Relaxed structures from a DFT study of atomic F adsorbed on GaN(10-10), with one F on each top Ga and one H on each top N

They can include metastable forms and reference structures, such as a clean host or a free molecule. Learned potentials proposed many of the starting structures, and made any amorphous part.

A slab (F13Ga48H12N48, net moment 1 μB), relaxed in r2SCAN+rVV10 with the first 60 atoms held:
121
Lattice="10.8451 0 0 -4.9375 9.0948 0 0 0 29" pbc="T T F"
F 1.775 0.061 5
F 4.566 1.577 5.001
F 7.358 3.093 5.001
F -0.695 4.609 5
F 2.098 6.124 5
F 4.889 7.641 5
H 8.356 1.256 5.646
H 0.303 2.772 5.646
H 3.095 4.287 5.646
H 5.887 5.803 5.646
H -2.166 7.319 5.646
H 0.626 8.835 5.646
Ga 1.409 0.735 6.594
N 8.537 0.923 6.599
Ga 4.201 2.25 6.594
N 0.484 2.439 6.599
Ga 6.993 3.766 6.594
N 3.276 3.954 6.599
Ga -1.06 5.282 6.594
N 6.068 5.47 6.599
Ga 1.732 6.798 6.594
N -1.985 6.986 6.599
Ga 4.524 8.314 6.594
N 0.807 8.502 6.599
Ga 6.811 0.772 7.478
N 3.098 0.953 7.52
Ga -1.242 2.288 7.478
N 5.89 2.469 7.52
Ga 1.55 3.803 7.478
N -2.163 3.984 7.52
Ga 4.343 5.319 7.478
N 0.629 5.5 7.52
Ga -3.711 6.835 7.478
N 3.421 7.016 7.52
Ga -0.918 8.351 7.478
N -4.632 8.532 7.52
Ga 0 0 9.345
N 7.122 0.199 9.311
Ga 2.792 1.516 9.345
N -0.931 1.714 9.311
Ga 5.585 3.031 9.345
N 1.862 3.23 9.311
Ga -2.469 4.547 9.345
N 4.654 4.746 9.312
Ga 0.324 6.063 9.345
N -3.399 6.262 9.311
Ga 3.116 7.579 9.345
N -0.607 7.777 9.311
Ga 5.423 0 10.237
Ga 8.214 1.516 10.238
Ga 0.162 3.032 10.237
Ga 2.954 4.548 10.237
Ga 5.746 6.063 10.238
Ga -2.307 7.579 10.237
N 1.7 0.198 10.264
N 4.492 1.714 10.264
N 7.284 3.23 10.265
N -0.769 4.745 10.264
N 2.023 6.261 10.264
N 4.816 7.777 10.264
Ga 1.399 0.751 12.099
N 8.51 0.955 12.068
Ga 4.192 2.267 12.099
N 0.465 2.463 12.063
Ga 6.982 3.795 12.098
N 3.265 3.983 12.063
Ga -1.075 5.303 12.096
N 6.053 5.51 12.068
Ga 1.721 6.822 12.096
N -1.998 7.018 12.068
Ga 4.505 8.338 12.097
N 0.787 8.53 12.068
Ga 6.804 0.754 13.013
N 3.104 0.94 13.02
Ga 9.602 2.278 12.991
N 5.892 2.475 13.012
Ga 1.564 3.776 12.985
N -2.167 3.993 13.027
Ga 4.349 5.314 12.991
N 0.636 5.486 13.003
Ga -3.694 6.831 13.012
N 3.415 7.024 13.027
Ga -0.903 8.321 13.025
N 6.206 8.533 13.011
Ga 10.827 0.001 14.847
N 7.089 0.204 14.822
N 9.906 1.697 14.795
Ga 5.592 3.046 14.848
N 1.879 3.196 14.794
N 4.67 4.742 14.795
Ga 0.33 6.049 14.837
N -3.388 6.291 14.821
N -0.583 7.729 14.824
Ga 2.802 1.497 14.862
Ga -2.473 4.6 14.873
Ga 3.072 7.611 14.872
N 1.685 0.155 15.723
N 4.535 1.703 15.725
Ga 0.183 2.978 15.734
N 7.312 3.213 15.735
Ga 2.986 4.499 15.735
N -0.722 4.674 15.708
Ga 5.769 6.055 15.749
N 2.056 6.182 15.708
N 4.813 7.744 15.734
Ga 8.207 1.491 15.752
Ga -2.205 7.612 15.976
Ga 0.398 9.027 15.978
H 1.516 0.545 16.659
H 4.301 2.057 16.661
H 7.12 3.541 16.688
H -0.929 5.008 16.657
H 1.888 6.538 16.657
H 4.641 8.085 16.687
F -2.237 6.343 17.242
F 1.478 8.363 17.244
F -1.103 8.684 17.205
F 8.738 0.936 17.337
F 0.59 2.327 17.321
F 3.31 3.802 17.321
F 5.944 5.311 17.337
